Relaxed structures from a DFT study of the aqueous cleavage of the Sn-O bond of Sn(OH)3-OSn(OH)3 (a cluster model of SnO2) by water (helped by NH3); 3 further explicit waters, hydrolysis

They can include metastable forms and fragments. Learned potentials proposed many of the starting structures.

The reactants' complex (17 H, 1 N, 11 O and 2 Sn atoms, singlet), relaxed in B3LYP-D4 in a continuum of water:
31
pbc="F F F"
O -0.882 -1.777 0.745
Sn -1.155 -1.333 -1.226
O -2.437 -2.857 -1.637
O -2.587 0.019 -1.656
O 0.004 0.406 -0.771
Sn 2.025 0.718 -0.099
O 1.279 1.631 1.584
O 3.947 0.57 0.576
O 2.119 2.497 -1.095
O 1.622 -1.126 1.158
N -1.238 0.659 2.189
O 2.471 -0.495 -1.689
O -2.985 1.874 0.294
O 0.306 -1.975 -2.413
H -1.248 -2.643 0.986
H -1.96 -3.699 -1.709
H -3.403 -0.424 -1.94
H 1.28 2.593 1.465
H 4.031 0.998 1.443
H 2.478 2.369 -1.987
H -1.512 0.685 3.174
H -2.668 2.719 -0.059
H -1.922 1.183 1.602
H -0.282 1.079 2.051
H -1.206 -0.32 1.842
H 3.313 -0.956 -1.552
H 2.216 -1.863 0.94
H 0.684 -1.481 1.071
H -0.548 1.191 -0.626
H -2.88 1.227 -0.451
H 1.137 -1.469 -2.21

The products' complex (17 H, 1 N, 11 O and 2 Sn atoms, singlet), relaxed in B3LYP-D4 in a continuum of water:
31
pbc="F F F"
O -0.085 -2.359 -0.77
Sn -0.032 -0.767 -2.027
O 2.02 -0.972 -2.039
O -0.155 -1.002 -4.019
O 0.127 1.143 -1.389
Sn -1.206 0.44 1.911
O 0.108 -1.044 1.633
O 0.112 1.684 2.803
O -1.817 1.751 0.499
O -2.338 0.249 3.542
N 2.659 -0.452 0.656
O -2.677 -0.804 0.769
O 1.768 2.238 0.481
O -2.094 -0.781 -1.714
H 0.777 -2.806 -0.763
H 2.443 -0.331 -2.633
H -1.082 -0.974 -4.305
H -0.1 -1.602 0.841
H 0.746 1.982 2.118
H -1.515 2.642 0.743
H 2.741 0.577 0.715
H 1.208 1.881 -0.259
H 1.768 -0.717 1.142
H 3.466 -0.911 1.085
H 2.568 -0.71 -0.357
H -2.695 -1.734 1.048
H -2.467 -0.807 -0.247
H -3.114 -0.309 3.373
H -0.684 1.403 -0.892
H 2.072 3.109 0.187
H -2.522 -0.016 -2.13
